Relaxed structures: amorphous SiO2/HfO2 with an oxide layer of 75% Ca and 25% U

Each slab has the added oxide between SiO2 below and HfO2 above. Learned potentials melted, quenched and relaxed it. DFT then relaxed only its middle, for up to 12 steps.

A slab (Ca6Hf24O108Si24U2), relaxed in r2SCAN:
164
Lattice="10.5 0 0 0 10.5 0 0 0 30" pbc="T T F"
O 8.882 0.385 5.467
O 0.942 1.291 5.561
O 3.593 0.827 5.694
O 0.524 9.231 5.69
O 6.196 0.616 5.779
O 0.556 6.672 5.921
Si 10.387 0.167 6.047
O 2.601 3.229 6.202
Si 7.65 1.052 6.313
Si 2.325 1.642 6.303
O 7.774 2.646 6.26
O 9.667 4.363 6.418
O 2.803 8.039 6.426
Si 1.197 8.036 6.542
O 5.389 7.23 6.609
Si 4.857 0.524 6.678
O 7.023 5.058 6.683
Si 8.195 3.984 7.039
O 4.294 5.002 7.014
Si 0.125 5.529 6.988
Si 5.708 5.776 7.271
Si 4.173 8.086 7.287
Si 2.924 4.26 7.418
O 4.696 9.592 7.379
O 1.544 5.079 7.648
O 10.269 0.291 7.657
O 7.701 0.554 7.865
O 2.305 1.253 7.906
O 4.858 1.587 7.936
O 9.619 6.216 8.082
O 0.794 8.129 8.14
O 8.339 3.732 8.636
O 8.791 8.791 8.562
Si 8.999 10.402 8.568
Si 3.509 1.893 8.813
O 3.242 3.494 8.823
O 3.883 7.493 8.78
Si 9.894 7.629 8.818
O 5.988 5.991 8.858
Si 4.942 6.804 9.834
O 9.288 0.25 10.095
Si 8.407 4.057 10.232
O 3.22 1.224 10.291
O 1.946 5.794 10.402
O 10.422 7.609 10.363
O 5.543 8.131 10.523
O 9.604 4.941 10.838
O 0.593 1.976 10.896
O 8.498 2.591 10.912
O 7.179 4.875 10.937
O 5.305 2.98 10.969
O 4.687 5.695 11.01
O 8.074 7.776 11.001
Si 9.543 1.408 11.145
Si 1.288 7.031 11.092
Si 2.037 1.392 11.432
Si 5.649 4.433 11.436
O 2.377 8.141 11.556
Si 6.664 8.498 11.62
Ca 1.148 4.303 11.701
Ca 5.202 0.948 11.943
O 6.841 10.025 11.87
O 1.753 0.015 12.17
U 8.725 6.558 12.379
O 2.555 2.49 12.494
O 0.544 6.501 12.489
O 9.352 0.917 12.669
Si 2.586 9.226 12.74
O 6.601 7.448 12.893
O 5.897 4.506 13.092
O 4.11 9.583 13.073
O 9.017 5.467 13.805
O 9.114 8.139 13.819
O 5.325 2.022 13.931
O 7.861 2.783 13.935
Si 9.21 1.883 13.975
O 0.042 2.804 14.001
Si 6.304 3.27 14.052
O 2.18 4.668 14.087
O 1.909 8.732 14.133
Ca 5.184 8.085 14.51
U 2.112 2.868 14.684
Ca 0.789 6.722 14.669
Hf 8.417 9.427 15.135
O 6.569 9.76 15.053
O 9.177 0.854 15.254
O 1.861 0.946 15.351
O 6.136 3.777 15.624
Ca 5.359 1.078 15.958
Hf 2.246 9.492 16.057
O 3.588 2.913 16.214
O 3.335 7.702 16.158
O 0.41 8.364 16.189
O 1.169 3.69 16.394
O 5.99 6.475 16.375
Si 6.001 4.88 16.759
O 8.217 8.375 16.849
O 4.025 10.059 17.04
Ca 0.102 1.53 17.153
Hf 2.675 3.905 17.732
O 7.367 4.839 17.666
O 4.62 4.911 17.688
Hf 3.958 6.974 17.827
O 1.29 10.001 17.796
O 2.092 5.954 17.927
Hf 10.022 8.588 17.922
Hf 7.329 6.967 18.04
O 6.312 0.946 18.06
O 9.214 10.443 18.151
O 9.307 6.683 18.449
O 5.617 8.066 18.424
O 1.754 2.356 18.536
Hf 5.106 10.038 18.822
O 9.476 2.626 18.959
Hf 7.982 1.039 19.298
Hf 8.457 4.43 19.502
O 3.179 7.92 19.511
O 3.466 0.524 19.652
O 0.581 8.179 19.676
Hf 1.291 6.24 19.781
Hf 1.724 9.928 19.767
O 7.129 2.889 19.908
O 2.63 4.433 19.867
O 7.143 6.05 19.896
O 6.979 9.888 19.911
O 10.486 4.728 20.035
Hf 0.813 2.767 20.172
O 0.522 0.81 20.382
O 4.75 2.673 21.121
O 4.737 6.142 21.102
O 4.832 9.627 21.062
O 8.222 1.016 21.478
O 8.265 4.414 21.542
Hf 3.821 4.4 21.613
O 2.247 6.324 21.6
O 8.157 7.956 21.635
Hf 3.898 0.93 21.699
O 2.29 2.601 21.654
Hf 3.878 7.891 21.673
O 2.428 9.619 21.688
Hf 6.733 2.68 21.919
Hf 6.732 6.183 21.919
Hf 6.732 9.681 21.922
O 5.842 0.931 22.544
O 5.844 4.431 22.537
O 5.842 7.931 22.546
O 10.318 2.671 22.575
O 10.317 6.176 22.578
O 10.316 9.675 22.587
Hf 9.254 0.929 23.291
Hf 9.256 4.429 23.279
Hf 9.254 7.929 23.287
O 2.895 0.927 23.465
Hf 1.568 2.676 23.512
O 2.897 4.431 23.463
Hf 1.569 6.177 23.514
O 2.899 7.929 23.475
Hf 1.569 9.675 23.517
O 8.04 2.679 23.638
O 8.038 6.173 23.634
O 8.038 9.675 23.645
O 0.529 0.929 24.361
O 0.529 4.424 24.351
O 0.528 7.923 24.359

A slab (Ca6Hf24O108Si24U2), relaxed in r2SCAN:
164
Lattice="10.5 0 0 0 10.5 0 0 0 29" pbc="T T F"
O 8.595 2.858 5.182
O 10.207 0.818 5.446
O 0.786 3.398 5.358
O 5.875 2.416 5.503
O 2.65 5.409 5.521
O 3.262 2.797 5.657
O 3.583 8.041 5.73
O 1.741 9.798 5.722
Si 10.053 2.413 5.784
O 4.184 0.282 5.942
Si 7.246 3.088 6.083
Si 2.167 3.931 6.062
O 9.866 8.601 6.141
Si 4.482 1.883 6.188
O 5.073 6.066 6.294
Si 3.532 6.531 6.334
O 7.477 7.368 6.332
Si 3.209 9.513 6.318
Si 0.245 10.005 6.256
O 7.181 4.684 6.366
Si 6.567 6.095 6.869
Si 8.673 8.107 7.164
O 10.048 2.59 7.394
O 7.49 2.323 7.492
O 2.063 4.099 7.696
O 4.572 2.184 7.777
O 0.291 10.341 7.847
O 2.935 6.519 7.855
O 3.147 9.309 7.92
O 8.343 9.506 7.959
Si 8.811 2.454 8.414
O 8.938 7.068 8.434
O 6.499 6.269 8.49
Si 2.335 5.307 8.767
Si 9.527 10.202 8.856
Si 4.009 2.658 9.221
O 8.64 3.777 9.305
Si 3.481 10.168 9.341
O 9.058 1.172 9.377
Si 7.618 6.985 9.424
O 3.102 1.282 9.466
O 3.428 4.205 9.502
O 1.124 5.701 9.708
O 5.053 9.91 9.662
O 7.151 8.396 10.004
O 5.328 2.61 10.169
O 9.9 9.37 10.222
O 7.996 6.027 10.636
O 2.659 9.543 10.599
Si 8.443 4.494 10.723
Si 6.108 9.367 10.782
Si 0.618 5.569 11.269
O 9.903 4.465 11.441
O 6.814 0.127 11.506
Si 5.677 3.263 11.598
O 7.27 3.776 11.576
O 0.031 7.03 11.576
Si 10.045 8.569 11.714
O 4.595 4.419 11.846
O 5.413 8.373 11.847
O 1.88 4.969 12.059
Si 2.305 9.971 12.136
O 0.824 9.351 12.389
Ca 10.038 0.876 12.501
O 2.094 1.016 12.502
Si 3.382 5.089 12.704
O 3.649 6.685 12.749
O 8.869 8.949 12.7
O 5.739 2.167 12.762
Si 6.713 0.847 13.016
Si 4.447 8.046 13.09
O 3.35 9.274 13.188
O 8.147 1.499 13.45
Ca 7.9 3.84 13.965
O 6.197 5.347 13.956
O 3.377 4.419 14.143
O 6.129 10.312 14.061
O 0.286 2.077 14.263
O 9.389 5.469 14.507
O 5.136 7.888 14.535
U 2.235 2.155 14.59
O 3.999 1.705 14.696
Ca 7.536 8.605 14.712
U 5.081 5.625 15.433
Ca 4.287 10.048 15.496
O 2.095 0.506 15.946
Ca 9.314 1.535 15.991
O 5.655 3.721 15.976
O 1.778 3.405 16.105
O 8.267 3.582 16.217
O 7.229 6.523 16.214
Hf 9.056 5.487 16.342
O 3.595 6.278 16.325
O 7.986 10.265 16.322
O 3.548 9.246 17.498
O 0.194 5.066 17.64
O 5.63 1.516 17.721
Hf 6.679 3.441 17.68
O 9.201 7.229 17.697
O 0.287 1.563 17.799
Ca 1.871 6.872 17.774
O 5.627 5.385 17.878
O 0.776 8.884 17.867
Hf 7.097 0.058 18.026
Hf 1.451 3.389 18.041
O 6.197 8.685 17.962
Hf 1.974 10.475 18.022
Hf 7.155 6.883 18.326
O 2.835 1.959 18.439
O 8.065 1.974 18.389
O 8.03 4.87 18.488
O 2.741 4.665 18.773
Hf 9.913 8.542 19.323
Hf 4.508 8.768 19.292
O 8.627 10.135 19.262
Hf 4.504 1.55 19.448
O 3.385 7.14 19.351
Hf 9.697 1.45 19.469
Hf 4.402 5.404 19.477
Hf 9.704 5.448 19.475
O 5.518 3.423 19.716
O 3.29 10.36 19.699
O 0.156 3.425 19.795
O 0.602 6.895 19.874
O 5.816 6.968 19.934
O 8.465 7.057 19.945
O 0.573 10.46 19.9
O 5.849 10.492 19.878
O 4.624 1.697 21.55
O 9.874 1.703 21.544
O 4.62 5.201 21.547
O 9.869 5.203 21.545
O 9.872 8.694 21.547
O 4.623 8.701 21.55
O 1.9 1.696 21.746
O 7.151 1.697 21.737
O 7.147 5.197 21.738
O 1.899 8.691 21.749
O 7.149 8.698 21.738
O 1.898 5.197 21.75
Hf 0.785 3.446 22.032
Hf 6.034 3.446 22.029
Hf 0.783 6.944 22.037
Hf 6.033 6.947 22.027
Hf 0.787 10.444 22.031
Hf 6.033 10.448 22.032
Hf 3.371 1.694 23.135
Hf 8.621 1.697 23.127
Hf 3.372 5.195 23.136
Hf 8.618 5.196 23.129
Hf 3.371 8.693 23.137
Hf 8.618 8.696 23.13
O 4.664 3.446 23.501
O 9.912 3.449 23.5
O 4.667 6.947 23.504
O 9.912 6.946 23.509
O 4.664 10.449 23.507
O 9.912 10.45 23.498
O 2.222 3.445 23.562
O 7.471 3.447 23.555
O 2.224 6.944 23.568
O 7.471 6.947 23.553
O 2.222 10.443 23.56
O 7.472 10.447 23.555

A slab (Ca6Hf24O108Si24U2), relaxed in r2SCAN:
164
Lattice="10.5 0 0 0 10.5 0 0 0 29" pbc="T T F"
O 2.804 2.815 5.277
O 8.186 3.61 5.258
O 5.684 2.677 5.425
O 4.209 0.537 5.488
O 9.304 6.249 5.515
O 7.726 0.898 5.642
O 0.268 4.088 5.598
O 0.856 7.983 5.7
Si 4.201 2.12 5.85
Si 7.235 2.443 5.933
Si 9.264 4.665 5.932
O 8.827 8.846 5.941
O 6.186 9.282 5.921
O 3.549 8.567 6.008
Si 1.425 3.113 6.169
Si 9.853 7.605 6.251
Si 4.667 9.713 6.309
Si 7.643 9.903 6.334
O 0.707 1.694 6.563
Si 2.077 8.446 6.683
O 1.689 9.894 7.288
O 4.124 2.274 7.456
O 8.797 4.752 7.486
O 7.365 2.613 7.555
O 1.978 3.761 7.554
Si 0.971 0.713 7.845
O 2.145 7.383 7.916
O 10.065 7.369 7.877
O 4.688 10.034 7.897
O 7.71 10.076 7.945
Si 2.926 2.761 8.423
Si 7.881 3.848 8.473
O 10.11 0.345 8.608
O 1.993 1.491 8.853
Si 0.854 7.152 8.881
Si 8.655 10.45 9.208
O 9.16 3.385 9.439
O 6.961 4.634 9.511
Si 4.355 10.06 9.499
O 3.533 3.277 9.796
O 0.63 8.484 9.755
O 1.019 5.948 9.947
O 2.891 9.605 9.987
O 8.121 1.224 10.078
O 5.348 8.996 10.188
O 4.632 0.997 10.276
O 8.649 9.384 10.433
Si 9.008 2.425 10.718
Si 1.679 8.974 10.855
Si 3.737 2.17 10.973
Si 7.284 4.695 11.123
O 3.222 5.385 11.177
O 10.39 2.084 11.458
Si 1.731 6.04 11.467
O 2.412 1.627 11.616
O 7.883 3.234 11.662
O 5.843 5.032 11.659
O 8.261 5.848 11.704
O 2.038 7.657 11.729
O 0.883 10.068 11.72
Si 5.56 8.927 11.788
O 6.305 7.516 12.045
Si 8.321 9.728 12.006
Si 4.35 4.738 12.092
O 6.69 10.061 12.145
Si 1.007 1.105 12.226
O 4.454 3.057 12.161
O 1.023 5.423 12.736
Si 7.707 7.014 12.712
O 8.691 8.313 12.755
O 8.806 0.484 12.866
O 4.385 8.979 12.852
Ca 6.847 1.691 13.316
O 4.184 5.385 13.56
O 1.069 1.136 13.805
O 7.229 6.585 14.172
O 6.599 3.653 14.399
U 4.934 7.286 14.481
Ca 0.689 3.493 14.622
Ca 0.929 6.944 14.711
O 2.93 3.194 14.759
O 3.131 7.72 14.844
Ca 9.678 0.123 14.966
U 4.725 3.61 15.171
O 5.178 1.649 15.44
Ca 2.509 10.309 15.411
O 5.569 8.718 15.537
O 0.517 8.978 15.526
O 10.254 5.301 15.563
O 9.912 2.104 15.733
Ca 7.966 4.984 15.761
O 5.289 5.611 15.773
O 1.358 0.336 17.258
O 1.206 3.586 17.338
O 6.375 3.584 17.28
O 3.942 3.728 17.277
O 1.342 7.026 17.276
O 3.991 10.482 17.349
O 6.557 0.03 17.41
O 9.29 7.126 17.391
O 9.309 10.462 17.356
O 9.082 3.832 17.498
O 6.604 7.033 17.474
O 4.091 7.132 17.542
Hf 0.114 8.777 17.541
Hf 0.003 1.898 17.613
Hf 5.403 1.66 17.689
Hf 0.082 5.359 17.663
Hf 5.398 8.804 17.812
Hf 5.336 5.42 17.914
Hf 8 0.034 18.935
Hf 2.651 0.154 18.926
Hf 2.61 3.59 18.918
Hf 2.643 7.114 18.932
Hf 7.876 3.562 19.026
Hf 8.025 7.097 18.979
O 1.565 8.893 19.004
O 6.806 1.798 19.134
O 1.573 5.343 19.15
O 1.549 1.883 19.222
O 6.824 8.835 19.244
O 9.306 1.845 19.33
O 4.109 1.859 19.275
O 6.825 5.3 19.262
O 4.054 5.323 19.435
O 9.389 5.46 19.431
O 9.358 8.844 19.386
O 4.094 8.905 19.416
O 2.95 0.119 21.071
O 8.201 0.112 21.072
O 2.947 3.608 21.068
O 8.197 3.616 21.071
O 2.952 7.114 21.067
O 8.2 7.112 21.072
O 0.227 0.112 21.269
O 5.48 0.113 21.262
O 0.225 3.613 21.267
O 5.475 3.611 21.265
O 0.228 7.111 21.261
O 5.478 7.114 21.268
Hf 4.361 1.861 21.555
Hf 9.613 1.862 21.555
Hf 4.365 5.362 21.551
Hf 9.611 5.362 21.555
Hf 4.366 8.864 21.553
Hf 9.614 8.861 21.555
Hf 1.699 0.112 22.657
Hf 6.949 0.112 22.655
Hf 1.699 3.611 22.654
Hf 6.946 3.611 22.655
Hf 1.7 7.111 22.65
Hf 6.95 7.112 22.658
O 2.992 1.864 23.031
O 8.241 1.865 23.026
O 2.994 5.361 23.021
O 8.243 5.364 23.03
O 2.994 8.864 23.023
O 8.244 8.862 23.028
O 0.551 1.863 23.082
O 5.8 1.861 23.081
O 0.553 5.365 23.08
O 5.801 5.362 23.08
O 0.553 8.859 23.081
O 5.802 8.866 23.083

A slab (Ca6Hf24O108Si24U2), relaxed in r2SCAN:
164
Lattice="10.5 0 0 0 10.5 0 0 0 29" pbc="T T F"
O 7.322 1.73 5.198
O 6.641 9.567 5.278
O 9.236 10.458 5.307
O 0.609 8.67 5.423
O 7.77 4.581 5.516
O 7.495 7.1 5.464
O 1.306 0.767 5.667
O 10.034 6.24 5.73
Si 7.697 0.242 5.751
O 2.22 6.694 5.924
O 4.83 7.526 5.866
Si 6.352 8.117 6.01
Si 0.179 10.134 5.962
O 3.028 2.708 6.137
Si 7.357 3.101 6.105
Si 8.454 5.959 6.106
O 4.219 4.967 6.226
Si 0.727 7.261 6.224
Si 3.73 6.478 6.49
O 5.844 3.1 6.722
Si 1.938 1.7 6.839
Si 4.263 3.494 6.893
O 8.655 2.882 7.033
O 7.672 0.173 7.385
O 0.671 2.4 7.64
O 6.643 8.289 7.593
O 0.143 10.117 7.592
O 8.443 6.073 7.74
O 0.541 7.594 7.824
O 2.887 0.908 7.925
O 3.634 6.554 8.088
Si 9.725 2.888 8.221
Si 7.491 9.409 8.394
O 3.903 3.24 8.485
Si 0.024 8.908 8.672
O 10.012 4.357 8.855
O 8.928 8.8 8.905
Si 3.556 1.774 9.117
Si 9.147 5.71 9.149
O 4.846 0.973 9.534
Si 3.896 7.296 9.483
O 9.271 2.075 9.574
O 3.795 8.85 9.553
O 6.826 9.821 9.788
O 10.264 6.5 10.017
O 5.291 6.711 10.083
O 0.851 8.745 10.104
O 7.956 6.021 10.205
O 2.578 6.647 10.256
O 2.554 1.828 10.397
O 6.184 4.287 10.499
Si 5.827 0.285 10.616
Si 1.114 7.128 10.59
Si 6.436 5.882 10.82
O 6.651 1.602 11.1
Si 9.414 2.323 11.198
Ca 2.963 9.64 11.398
O 0.412 2.933 11.545
Si 6.627 3.125 11.538
Si 1.807 2.134 11.813
O 8.261 3.345 11.803
O 5.125 10.071 11.842
O 9.344 0.879 11.921
O 0.993 6.737 12.175
O 6.648 6.412 12.341
O 1.38 0.625 12.351
Ca 9.031 7.194 12.438
O 3.414 5.307 12.582
O 5.557 3.45 12.734
O 2.895 2.793 12.798
O 3.159 7.937 12.907
Si 10.371 0.155 12.968
Si 2.42 6.53 13.098
O 10.091 9.097 13.122
Si 4.009 3.921 13.25
Ca 5.321 8.51 13.479
Ca 6.782 5.106 14.296
O 8.981 6.194 14.366
O 10.338 0.783 14.457
O 7.628 1.317 14.542
O 1.813 6.045 14.543
O 10.262 3.595 14.791
O 4.347 4.168 14.765
O 4.663 10.3 15.045
O 7.098 8.671 15.331
Hf 10.492 5.583 15.39
O 4.518 7.616 15.371
U 9.149 2.173 15.63
O 7.671 3.649 15.648
Ca 10.063 9.202 15.701
Hf 6.495 0.19 15.83
O 1.723 9.927 16.346
Ca 3.665 5.482 16.361
Hf 3.639 9.298 16.444
O 6.204 5.583 16.456
O 0.219 7.237 16.606
O 8.573 0.305 16.657
Hf 6.066 7.558 16.675
O 6.094 1.666 17.127
O 0.258 1.964 17.206
Hf 6.561 3.613 17.348
O 10.428 4.816 17.29
O 5.612 9.508 17.367
O 4.036 7.43 17.684
O 4.548 3.861 17.8
O 8.489 2.745 17.887
Hf 1.518 0.562 18.028
O 3.478 0.048 18.12
Hf 0.452 6.626 18.512
Hf 8.849 0.815 18.684
O 6.619 7.312 18.677
O 10.446 10.116 18.658
Hf 0.161 3.468 18.831
O 2.062 5.276 18.904
O 1.96 2.497 18.969
O 7.181 4.712 19.03
O 9.134 7.558 19.081
O 1.732 7.968 19.105
Hf 5.283 0.084 19.232
O 7.243 10.482 19.258
Hf 3.596 3.64 19.465
Hf 3.469 7.181 19.552
U 7.787 6.341 19.815
O 9.829 5.255 19.881
O 4.673 1.929 19.956
O 9.861 2.031 19.983
O 4.604 8.834 20.041
O 4.468 5.434 20.069
O 0.951 0.117 21.667
O 6.2 0.117 21.657
O 0.95 3.615 21.664
O 6.198 3.62 21.657
O 0.952 7.12 21.663
O 6.2 7.116 21.655
O 3.673 0.12 21.85
O 3.669 3.618 21.849
O 8.925 0.118 21.857
O 8.924 3.619 21.857
O 3.674 7.118 21.857
O 8.922 7.121 21.851
Hf 4.789 1.87 22.136
Hf 10.041 1.869 22.149
Hf 4.786 5.367 22.138
Hf 10.037 5.371 22.142
Hf 4.789 8.87 22.136
Hf 10.041 8.868 22.148
Hf 2.207 0.117 23.248
Hf 7.453 0.116 23.243
Hf 2.203 3.616 23.247
Hf 7.45 3.618 23.243
Hf 2.203 7.118 23.247
Hf 7.45 7.117 23.242
O 0.908 1.869 23.624
O 6.157 1.87 23.61
O 0.905 5.372 23.615
O 6.153 5.368 23.614
O 0.911 8.867 23.622
O 6.157 8.869 23.611
O 3.352 1.868 23.666
O 8.598 1.868 23.669
O 3.347 5.364 23.667
O 8.595 5.37 23.666
O 3.353 8.871 23.666
O 8.599 8.866 23.67

A slab (Ca6Hf24O108Si24U2), relaxed in r2SCAN:
164
Lattice="10.5 0 0 0 10.5 0 0 0 29" pbc="T T F"
O 2.17 0.05 5.207
O 4.675 0.869 5.232
O 9.89 1.242 5.167
O 7.197 1.579 5.409
O 4.207 8.718 5.569
O 5.341 3.475 5.688
Si 3.661 10.243 5.837
Si 0.76 0.581 5.86
O 4.379 6.017 5.946
Si 5.706 1.906 5.952
O 2.787 3.875 6.049
Si 8.631 1.666 6.16
Si 4.265 4.461 6.401
Si 4.683 7.5 6.559
O 0.191 9.733 6.566
O 8.65 3.185 6.749
O 0.354 4.46 6.717
O 1.183 1.843 6.785
O 6.298 7.531 6.821
Si 1.56 3.396 6.996
O 8.454 5.859 7.124
O 8.646 0.603 7.402
Si 9.352 4.511 7.353
O 3.704 10.429 7.462
O 5.608 1.663 7.569
Si 7.62 7.162 7.708
O 8.622 8.437 7.705
Si 9.533 9.768 7.709
O 3.813 7.754 7.915
O 4.452 4.374 8.026
Si 4.726 0.668 8.492
O 2.054 3.38 8.542
O 9.582 4.357 8.949
O 5.784 10.009 9.015
Si 3.246 4.298 9.129
O 7.108 6.67 9.141
O 10.238 9.976 9.149
O 2.62 5.819 9.315
Si 3.384 7.256 9.386
O 4.044 1.272 9.787
O 4.712 7.057 10.288
O 2.448 8.179 10.315
O 1.839 0.593 10.49
Si 9.642 4.662 10.544
Si 6.299 7.041 10.456
Si 0.34 0.02 10.552
O 3.688 3.973 10.632
Si 6.204 10 10.573
O 7.295 0.6 10.926
O 9.839 6.211 10.94
O 6.835 8.511 10.936
Si 3.387 0.586 11.23
O 8.224 4.035 11.188
O 9.816 1.002 11.297
O 0.309 3.845 11.297
O 0.381 9.13 11.5
O 4.855 10.105 11.453
O 6.647 6.049 11.63
Ca 1.788 5.356 11.816
Si 1.898 8.628 11.816
Si 8.411 0.718 12.123
Si 4.159 3.398 12.117
Ca 8.927 7.858 12.126
O 3.685 1.851 12.229
O 5.771 3.623 12.222
Si 7.078 4.578 12.196
O 2.764 9.877 12.368
O 1.997 7.452 12.91
O 8.497 9.866 12.992
O 8.181 1.877 13.178
O 3.349 4.24 13.205
Ca 9.697 3.437 13.284
Ca 4.591 8.805 13.444
O 7.802 4.927 13.603
O 0.558 5.31 13.809
O 6.41 7.336 14.006
O 9.331 7.456 14.438
Ca 8.677 0.567 15.021
U 0.841 6.675 15.052
O 4.759 10.091 15.076
U 7.655 6.532 15.216
O 9.66 2.571 15.418
Ca 3.171 3.407 15.408
O 9.401 5.212 15.922
O 1.427 8.239 15.9
O 1.974 1.764 16
O 1.994 5.328 16.026
O 6.753 1.142 16.084
O 6.507 5.288 16.097
O 6.956 8.931 16.143
Si 5.912 10.232 16.115
Si 9.519 3.687 16.515
O 8.254 3.4 17.564
O 0.223 3.652 17.668
O 8.155 6.884 17.679
Hf 1.816 1.456 17.842
O 2.894 3.467 17.841
O 0.403 6.829 17.82
O 2.929 10.243 17.818
O 5.564 10.291 17.77
O 2.929 6.935 17.944
O 0.387 10.348 17.855
O 5.726 3.391 17.987
O 5.705 6.912 18.046
O 8.124 10.412 18.018
Hf 6.962 1.657 18.151
Hf 1.832 5.21 18.185
Hf 6.85 5.173 18.221
Hf 1.734 8.625 18.17
Hf 7.04 8.586 18.247
Hf 4.271 3.362 19.411
Hf 9.6 6.848 19.352
Hf 4.265 10.359 19.42
Hf 9.608 10.428 19.393
O 3.22 1.608 19.511
Hf 9.636 3.384 19.469
O 8.442 5.108 19.531
Hf 4.296 6.927 19.467
O 8.427 1.778 19.586
O 8.513 8.558 19.633
O 0.462 1.726 19.749
O 3.219 5.144 19.694
O 3.161 8.653 19.731
O 5.742 1.528 19.808
O 0.505 5.117 19.846
O 0.495 8.609 19.821
O 5.718 5.136 19.898
O 5.737 8.72 19.869
O 4.599 3.388 21.529
O 9.851 3.381 21.525
O 4.592 6.897 21.533
O 9.844 6.891 21.525
O 4.59 10.395 21.53
O 9.841 10.392 21.523
O 1.878 3.389 21.717
O 7.127 3.39 21.717
O 1.87 6.891 21.724
O 7.119 6.892 21.726
O 1.868 10.392 21.724
O 7.118 10.39 21.725
Hf 0.756 1.641 22.009
Hf 6.006 1.642 22.012
Hf 0.761 5.137 22.008
Hf 6.01 5.139 22.013
Hf 0.755 8.642 22.01
Hf 6.004 8.643 22.018
Hf 3.343 3.389 23.111
Hf 8.595 3.386 23.108
Hf 3.341 6.891 23.114
Hf 8.594 6.889 23.11
Hf 3.339 10.393 23.114
Hf 8.591 10.39 23.11
O 2.192 1.645 23.539
O 4.634 1.642 23.486
O 7.444 1.643 23.538
O 9.884 1.636 23.483
O 2.198 5.139 23.537
O 4.638 5.14 23.482
O 7.45 5.138 23.538
O 9.889 5.136 23.476
O 2.192 8.642 23.537
O 4.633 8.647 23.49
O 7.445 8.64 23.54
O 9.885 8.641 23.48

A slab (Ca6Hf24O108Si24U2), relaxed in r2SCAN:
164
Lattice="10.5 0 0 0 10.5 0 0 0 29" pbc="T T F"
O 2.688 8.373 5.147
O 8.114 7.74 5.245
O 5.634 8.903 5.187
O 8.917 5.226 5.479
O 0.233 7.231 5.469
O 9.83 2.774 5.692
O 2.514 5.866 5.817
Si 4.132 8.754 5.849
O 7.098 3.295 5.896
Si 9.237 6.753 5.907
O 1.936 1.716 5.968
Si 1.753 7.309 5.995
Si 7.04 8.724 5.991
O 4.945 4.82 6.138
O 4.581 2.198 6.157
Si 8.638 3.799 6.193
O 7.721 10.191 6.21
Si 0.407 1.832 6.519
O 3.812 10.216 6.457
O 10.269 0.332 6.564
Si 5.612 3.394 6.561
Si 3.354 1.25 6.668
Si 3.883 5.871 6.712
O 4.424 7.41 6.737
Si 8.854 0.055 7.323
O 9.16 6.843 7.53
O 6.888 8.104 7.513
O 1.863 7.658 7.614
O 8.757 3.938 7.82
O 0.353 2.418 8.057
O 3.043 1.366 8.237
O 8.46 1.379 8.173
O 5.71 3.415 8.165
O 3.432 5.638 8.267
Si 8.254 7.881 8.385
O 9.001 9.326 8.367
Si 9.342 2.672 8.651
Si 2.546 6.866 8.892
Ca 1.997 2.853 9.644
Si 5.69 3.954 9.658
O 5.969 5.531 9.702
Ca 4.104 9.982 9.722
O 7.83 7.33 9.81
O 3.192 7.97 9.769
O 1.56 5.903 9.874
O 5.918 0.708 9.996
O 9.729 2.996 10.153
O 4.247 3.607 10.398
O 6.802 3.148 10.563
Si 6.59 6.692 10.669
O 5.565 7.877 11.011
Si 6.402 1.595 11.175
O 9.818 6.332 11.193
Si 0.988 6.293 11.323
O 9.145 9.277 11.254
Ca 8.609 4.246 11.606
O 0.941 7.884 11.85
Si 9.751 7.905 11.79
Si 4.138 3.217 12.012
O 7.178 6.013 11.977
O 4.209 9.925 11.955
O 7.615 1.11 12.137
O 2.566 2.868 12.213
O 5.273 2.089 12.318
Si 5.012 8.655 12.359
O 1.395 5.411 12.592
Hf 8.136 9.879 12.928
O 4.402 4.34 13.125
O 6.447 8.901 13.221
O 4.147 7.578 13.261
O 9.205 7.936 13.322
O 8.047 4.024 13.739
Hf 2.34 4.107 13.953
Ca 7.386 6.506 14.092
Ca 0.958 7.408 14.164
Ca 6.008 3.205 14.538
O 0.545 3.492 14.74
O 8.897 10.433 14.68
O 2.92 5.858 14.815
Si 3.79 7.233 14.801
O 9.436 6.018 15.133
O 3.673 3.064 15.336
Hf 9.121 3.86 15.337
O 2.696 8.275 15.445
O 5.24 7.381 15.574
O 7.862 2.103 15.673
Si 8.212 0.556 16.016
O 7.302 4.903 16.155
O 0.183 8.108 16.285
O 2.249 1.107 16.44
O 6.931 10.082 16.361
Si 10.033 6.638 16.488
Si 3.254 2.349 16.706
O 0.774 5.649 16.75
Hf 5.633 8.756 16.981
O 9.251 0.511 17.327
Hf 0.596 1.646 17.42
O 9.764 3.249 17.388
Hf 1.917 8.515 17.402
O 3.865 9.528 17.451
O 2.241 3.3 17.643
O 4.485 1.908 17.72
O 8.899 6.621 17.691
O 5 4.651 17.819
O 3.19 6.842 17.884
Hf 7.098 5.451 17.992
O 6.031 7.221 18.242
Hf 1.87 5.217 18.319
O 0.923 10.102 18.338
O 7.233 3.49 18.636
O 0.975 7.346 18.829
O 5.901 9.705 18.966
O 0.287 1.848 19.343
U 5.199 3.436 19.335
U 4.312 0.098 19.363
Hf 9.275 3.343 19.386
O 0.31 4.891 19.491
Hf 4.41 6.776 19.507
Hf 9.658 10.494 19.459
Hf 9.777 6.798 19.6
O 3.032 1.372 19.941
O 8.393 5.273 19.912
O 8.874 8.659 19.891
O 8.444 1.521 20.02
O 5.693 1.721 20.039
O 3.197 5.171 19.957
O 5.825 5.268 20.027
O 3.459 8.608 19.989
O 4.393 3.394 21.641
O 9.644 3.386 21.643
O 4.399 6.886 21.641
O 9.648 6.889 21.64
O 4.398 10.384 21.643
O 9.647 10.386 21.642
O 1.868 3.387 21.838
O 7.118 3.388 21.837
O 1.874 6.889 21.832
O 7.123 6.889 21.84
O 1.871 10.388 21.838
O 7.122 10.386 21.834
Hf 2.984 1.638 22.127
Hf 8.236 1.638 22.127
Hf 2.987 5.138 22.125
Hf 8.235 5.138 22.126
Hf 2.991 8.639 22.127
Hf 8.24 8.638 22.128
Hf 0.398 3.386 23.227
Hf 5.648 3.388 23.224
Hf 0.405 6.887 23.222
Hf 5.652 6.887 23.227
Hf 0.402 10.385 23.226
Hf 5.655 10.386 23.225
O 4.358 1.643 23.596
O 6.798 1.636 23.65
O 9.607 1.638 23.6
O 1.549 5.138 23.648
O 4.355 5.141 23.601
O 9.608 5.14 23.597
O 1.555 8.636 23.649
O 4.363 8.637 23.601
O 9.614 8.639 23.6
O 1.548 1.636 23.654
O 6.797 5.136 23.651
O 6.804 8.639 23.652
